Relaxed structures from a DFT study of AlBr2Cl adsorbed on Al-terminated Al3Ta(110)

They can include metastable forms and reference structures, such as a clean host or a free molecule. Learned potentials proposed many of the starting structures, and made any amorphous part.

A slab (Al67Br2ClTa18), relaxed in rev-vdW-DF2 with the first 48 atoms held:
88
Lattice="10.8783 0 0 -2.7196 12.8247 0 0 0 25" pbc="T T F"
Al 1.36 2.138 6
Al 4.079 2.138 6
Al 6.799 2.138 6
Al 9.518 2.138 6
Al -1.36 6.412 6
Al 1.36 6.412 6
Al 4.079 6.412 6
Al 6.799 6.412 6
Al -1.36 10.687 6
Al 1.36 10.687 6
Al 4.079 10.687 6
Al 6.799 10.687 6
Al 0 0 7.36
Ta 2.72 0 7.36
Al 5.439 0 7.36
Ta 8.159 0 7.36
Ta 0 4.275 7.36
Al 2.72 4.275 7.36
Ta 5.439 4.275 7.36
Al 8.159 4.275 7.36
Al 0 8.55 7.36
Ta 2.72 8.55 7.36
Al 5.439 8.55 7.36
Ta 8.159 8.55 7.36
Al 1.36 2.138 8.72
Al 4.079 2.138 8.72
Al 6.799 2.138 8.72
Al 9.518 2.138 8.72
Al -1.36 6.412 8.72
Al 1.36 6.412 8.72
Al 4.079 6.412 8.72
Al 6.799 6.412 8.72
Al -1.36 10.687 8.72
Al 1.36 10.687 8.72
Al 4.079 10.687 8.72
Al 6.799 10.687 8.72
Ta 0 0 10.079
Al 2.72 0 10.079
Ta 5.439 0 10.079
Al 8.159 0 10.079
Al 0 4.275 10.079
Ta 2.72 4.275 10.079
Al 5.439 4.275 10.079
Ta 8.159 4.275 10.079
Ta 0 8.55 10.079
Al 2.72 8.55 10.079
Ta 5.439 8.55 10.079
Al 8.159 8.55 10.079
Al 1.36 2.141 11.414
Al 4.078 2.143 11.42
Al 6.801 2.135 11.415
Al 9.52 2.135 11.413
Al 1.361 6.414 11.411
Al 4.08 6.418 11.421
Al 6.797 6.409 11.395
Al 9.517 6.407 11.399
Al -1.359 10.689 11.416
Al 1.36 10.685 11.384
Al 4.08 10.689 11.424
Al 6.796 10.692 11.412
Ta 2.72 0.003 12.788
Ta -0.002 4.284 12.791
Ta 5.446 4.288 12.785
Ta 8.152 8.548 12.776
Ta 2.715 8.553 12.836
Ta 5.447 12.822 12.785
Al 0.005 0.005 13.005
Al 5.443 0.001 13.017
Al 2.721 4.293 13.047
Al 8.162 4.256 12.992
Al -0.021 8.531 12.96
Al 5.442 8.552 12.997
Al 6.833 6.399 14.011
Al 9.496 6.407 14.028
Al 1.313 10.702 13.989
Al 6.816 10.698 14.044
Al 1.362 2.146 14.055
Al 4.084 2.147 14.06
Al 6.797 2.14 14.058
Al 9.518 2.136 14.051
Al 1.304 6.409 14.086
Al 4.13 6.37 14.122
Al -1.374 10.682 14.058
Al 4.112 10.739 14.126
Al 2.788 8.474 15.531
Cl 4.317 6.97 16.447
Br 0.918 7.513 16.709
Br 3.525 10.493 16.727

A slab (Al67Br2ClTa18), relaxed in rev-vdW-DF2 with the first 48 atoms held:
88
Lattice="10.8783 0 0 -2.7196 12.8247 0 0 0 25" pbc="T T F"
Al 1.36 2.138 6
Al 4.079 2.138 6
Al 6.799 2.138 6
Al 9.518 2.138 6
Al -1.36 6.412 6
Al 1.36 6.412 6
Al 4.079 6.412 6
Al 6.799 6.412 6
Al -1.36 10.687 6
Al 1.36 10.687 6
Al 4.079 10.687 6
Al 6.799 10.687 6
Al 0 0 7.36
Ta 2.72 0 7.36
Al 5.439 0 7.36
Ta 8.159 0 7.36
Ta 0 4.275 7.36
Al 2.72 4.275 7.36
Ta 5.439 4.275 7.36
Al 8.159 4.275 7.36
Al 0 8.55 7.36
Ta 2.72 8.55 7.36
Al 5.439 8.55 7.36
Ta 8.159 8.55 7.36
Al 1.36 2.138 8.72
Al 4.079 2.138 8.72
Al 6.799 2.138 8.72
Al 9.518 2.138 8.72
Al -1.36 6.412 8.72
Al 1.36 6.412 8.72
Al 4.079 6.412 8.72
Al 6.799 6.412 8.72
Al -1.36 10.687 8.72
Al 1.36 10.687 8.72
Al 4.079 10.687 8.72
Al 6.799 10.687 8.72
Ta 0 0 10.079
Al 2.72 0 10.079
Ta 5.439 0 10.079
Al 8.159 0 10.079
Al 0 4.275 10.079
Ta 2.72 4.275 10.079
Al 5.439 4.275 10.079
Ta 8.159 4.275 10.079
Ta 0 8.55 10.079
Al 2.72 8.55 10.079
Ta 5.439 8.55 10.079
Al 8.159 8.55 10.079
Al 1.36 2.14 11.415
Al 4.084 2.142 11.413
Al 6.797 2.139 11.422
Al 9.517 2.135 11.385
Al -1.36 6.412 11.415
Al 1.358 6.412 11.411
Al 4.08 6.416 11.416
Al 6.798 6.414 11.421
Al -1.359 10.682 11.401
Al 1.361 10.684 11.394
Al 4.079 10.692 11.422
Al 6.798 10.689 11.411
Ta 2.725 -0.001 12.776
Ta 8.162 0.004 12.836
Ta -0.001 4.277 12.786
Ta 5.433 4.273 12.787
Ta 2.711 8.56 12.782
Ta 8.16 8.562 12.793
Al 5.436 0.001 12.998
Al 2.715 4.281 13.006
Al 8.154 4.275 13.016
Al -0.005 8.532 12.99
Al -2.699 12.807 12.959
Al 5.438 8.566 13.05
Al 4.061 2.147 14.044
Al 9.566 2.153 13.99
Al -1.337 10.682 14.029
Al 1.327 10.672 14.01
Al 1.372 2.133 14.057
Al 6.766 2.189 14.124
Al 1.362 6.422 14.05
Al 4.08 6.417 14.053
Al 6.795 6.413 14.063
Al 9.513 6.417 14.058
Al 4.025 10.643 14.122
Al 6.851 10.686 14.087
Al 5.364 12.75 15.529
Cl 3.833 11.25 16.447
Br 7.352 1.943 16.728
Br 7.231 11.78 16.707

A slab (Al67Br2ClTa18), relaxed in rev-vdW-DF2 with the first 48 atoms held:
88
Lattice="10.8783 0 0 -2.7196 12.8247 0 0 0 25" pbc="T T F"
Al 1.36 2.138 6
Al 4.079 2.138 6
Al 6.799 2.138 6
Al 9.518 2.138 6
Al -1.36 6.412 6
Al 1.36 6.412 6
Al 4.079 6.412 6
Al 6.799 6.412 6
Al -1.36 10.687 6
Al 1.36 10.687 6
Al 4.079 10.687 6
Al 6.799 10.687 6
Al 0 0 7.36
Ta 2.72 0 7.36
Al 5.439 0 7.36
Ta 8.159 0 7.36
Ta 0 4.275 7.36
Al 2.72 4.275 7.36
Ta 5.439 4.275 7.36
Al 8.159 4.275 7.36
Al 0 8.55 7.36
Ta 2.72 8.55 7.36
Al 5.439 8.55 7.36
Ta 8.159 8.55 7.36
Al 1.36 2.138 8.72
Al 4.079 2.138 8.72
Al 6.799 2.138 8.72
Al 9.518 2.138 8.72
Al -1.36 6.412 8.72
Al 1.36 6.412 8.72
Al 4.079 6.412 8.72
Al 6.799 6.412 8.72
Al -1.36 10.687 8.72
Al 1.36 10.687 8.72
Al 4.079 10.687 8.72
Al 6.799 10.687 8.72
Ta 0 0 10.079
Al 2.72 0 10.079
Ta 5.439 0 10.079
Al 8.159 0 10.079
Al 0 4.275 10.079
Ta 2.72 4.275 10.079
Al 5.439 4.275 10.079
Ta 8.159 4.275 10.079
Ta 0 8.55 10.079
Al 2.72 8.55 10.079
Ta 5.439 8.55 10.079
Al 8.159 8.55 10.079
Al 1.359 2.141 11.394
Al 4.079 2.142 11.4
Al 6.8 2.135 11.412
Al 9.518 2.132 11.422
Al -1.36 6.409 11.416
Al 1.361 6.413 11.411
Al 4.079 6.412 11.415
Al 6.8 6.411 11.421
Al -1.364 10.682 11.413
Al 1.359 10.685 11.415
Al 4.08 10.69 11.385
Al 6.801 10.686 11.422
Ta 2.714 0.001 12.775
Ta 0.008 4.265 12.782
Ta 5.437 4.262 12.794
Ta 2.72 8.548 12.786
Ta 8.165 8.552 12.787
Ta 5.436 12.821 12.836
Al 0.004 -0.001 12.997
Al 5.419 0.018 12.96
Al 2.724 4.293 12.99
Al 0.004 8.544 13.006
Al 5.444 8.55 13.016
Al 8.159 4.258 13.05
Al 4.056 2.142 14.028
Al 1.392 2.153 14.009
Al -1.342 10.678 14.044
Al 4.032 10.672 13.99
Al 6.747 2.138 14.089
Al 9.573 2.182 14.121
Al 1.357 6.403 14.05
Al 4.085 6.408 14.057
Al 6.802 6.411 14.063
Al 9.517 6.408 14.053
Al 6.83 10.636 14.123
Al 1.347 10.692 14.057
Al 8.236 0.077 15.529
Cl 9.776 1.568 16.446
Br 6.372 1.059 16.706
Br 6.236 10.878 16.728

A slab (Al67Br2ClTa18), relaxed in rev-vdW-DF2 with the first 48 atoms held:
88
Lattice="10.8783 0 0 -2.7196 12.8247 0 0 0 25" pbc="T T F"
Al 1.36 2.138 6
Al 4.079 2.138 6
Al 6.799 2.138 6
Al 9.518 2.138 6
Al -1.36 6.412 6
Al 1.36 6.412 6
Al 4.079 6.412 6
Al 6.799 6.412 6
Al -1.36 10.687 6
Al 1.36 10.687 6
Al 4.079 10.687 6
Al 6.799 10.687 6
Al 0 0 7.36
Ta 2.72 0 7.36
Al 5.439 0 7.36
Ta 8.159 0 7.36
Ta 0 4.275 7.36
Al 2.72 4.275 7.36
Ta 5.439 4.275 7.36
Al 8.159 4.275 7.36
Al 0 8.55 7.36
Ta 2.72 8.55 7.36
Al 5.439 8.55 7.36
Ta 8.159 8.55 7.36
Al 1.36 2.138 8.72
Al 4.079 2.138 8.72
Al 6.799 2.138 8.72
Al 9.518 2.138 8.72
Al -1.36 6.412 8.72
Al 1.36 6.412 8.72
Al 4.079 6.412 8.72
Al 6.799 6.412 8.72
Al -1.36 10.687 8.72
Al 1.36 10.687 8.72
Al 4.079 10.687 8.72
Al 6.799 10.687 8.72
Ta 0 0 10.079
Al 2.72 0 10.079
Ta 5.439 0 10.079
Al 8.159 0 10.079
Al 0 4.275 10.079
Ta 2.72 4.275 10.079
Al 5.439 4.275 10.079
Ta 8.159 4.275 10.079
Ta 0 8.55 10.079
Al 2.72 8.55 10.079
Ta 5.439 8.55 10.079
Al 8.159 8.55 10.079
Al 1.358 2.139 11.419
Al 4.078 2.136 11.385
Al 6.799 2.14 11.416
Al 9.523 2.142 11.416
Al -1.359 6.415 11.415
Al 1.359 6.415 11.421
Al 4.08 6.413 11.416
Al 6.798 6.411 11.411
Al -1.36 10.693 11.417
Al 1.358 10.689 11.418
Al 4.08 10.682 11.4
Al 6.799 10.684 11.393
Ta 2.719 0.005 12.834
Ta -0.005 4.275 12.788
Ta 5.44 4.277 12.785
Ta 2.723 8.563 12.797
Ta 8.152 8.559 12.778
Ta 5.444 12.823 12.776
Al 10.872 -0.001 12.993
Al 2.716 4.278 13.012
Al 8.156 4.28 13.007
Al 5.437 8.531 12.99
Al 2.737 12.804 12.962
Al 0.003 8.568 13.053
Al 4.127 2.156 13.992
Al 6.802 6.422 14.05
Al 4.109 10.68 14.025
Al 6.773 10.673 14.012
Al 6.813 2.134 14.058
Al 9.503 2.145 14.051
Al 1.33 2.189 14.111
Al -1.359 6.419 14.053
Al 1.358 6.414 14.064
Al 4.076 6.417 14.059
Al -1.409 10.641 14.107
Al 1.414 10.69 14.112
Al -0.075 12.752 15.522
Cl 1.653 11.689 16.516
Br -1.754 11.254 16.611
Br 2.118 1.989 16.734

A slab (Al67Br2ClTa18), relaxed in rev-vdW-DF2 with the first 48 atoms held:
88
Lattice="10.8783 0 0 -2.7196 12.8247 0 0 0 25" pbc="T T F"
Al 1.36 2.138 6
Al 4.079 2.138 6
Al 6.799 2.138 6
Al 9.518 2.138 6
Al -1.36 6.412 6
Al 1.36 6.412 6
Al 4.079 6.412 6
Al 6.799 6.412 6
Al -1.36 10.687 6
Al 1.36 10.687 6
Al 4.079 10.687 6
Al 6.799 10.687 6
Al 0 0 7.36
Ta 2.72 0 7.36
Al 5.439 0 7.36
Ta 8.159 0 7.36
Ta 0 4.275 7.36
Al 2.72 4.275 7.36
Ta 5.439 4.275 7.36
Al 8.159 4.275 7.36
Al 0 8.55 7.36
Ta 2.72 8.55 7.36
Al 5.439 8.55 7.36
Ta 8.159 8.55 7.36
Al 1.36 2.138 8.72
Al 4.079 2.138 8.72
Al 6.799 2.138 8.72
Al 9.518 2.138 8.72
Al -1.36 6.412 8.72
Al 1.36 6.412 8.72
Al 4.079 6.412 8.72
Al 6.799 6.412 8.72
Al -1.36 10.687 8.72
Al 1.36 10.687 8.72
Al 4.079 10.687 8.72
Al 6.799 10.687 8.72
Ta 0 0 10.079
Al 2.72 0 10.079
Ta 5.439 0 10.079
Al 8.159 0 10.079
Al 0 4.275 10.079
Ta 2.72 4.275 10.079
Al 5.439 4.275 10.079
Ta 8.159 4.275 10.079
Ta 0 8.55 10.079
Al 2.72 8.55 10.079
Ta 5.439 8.55 10.079
Al 8.159 8.55 10.079
Al 1.36 2.137 11.415
Al 4.081 2.136 11.421
Al 6.799 2.134 11.416
Al 9.52 2.138 11.411
Al -1.36 6.41 11.415
Al 1.361 6.414 11.385
Al 4.081 6.411 11.422
Al 6.795 6.407 11.413
Al -1.361 10.692 11.401
Al 1.361 10.685 11.411
Al 4.079 10.682 11.422
Al 6.798 10.691 11.394
Ta 0 4.273 12.786
Ta 5.445 4.277 12.787
Ta 2.716 8.546 12.836
Ta 8.153 8.551 12.776
Ta -0.002 12.812 12.793
Ta 5.447 12.815 12.782
Al 0.005 0.018 12.99
Al 2.724 4.275 13.016
Al 8.163 4.269 13.005
Al 5.442 8.549 12.998
Al -0.021 8.568 12.959
Al 2.72 12.808 13.05
Al 1.312 6.397 13.99
Al 6.817 6.403 14.044
Al -1.383 10.692 14.029
Al 6.831 10.703 14.01
Al 1.365 2.133 14.058
Al 4.083 2.136 14.063
Al 6.798 2.133 14.053
Al 9.516 2.128 14.05
Al 4.112 6.361 14.124
Al 9.506 6.417 14.057
Al 1.308 10.689 14.085
Al 4.133 10.732 14.123
Al 2.792 8.625 15.53
Cl 4.322 10.127 16.448
Br 3.53 6.607 16.727
Br 0.925 9.588 16.711
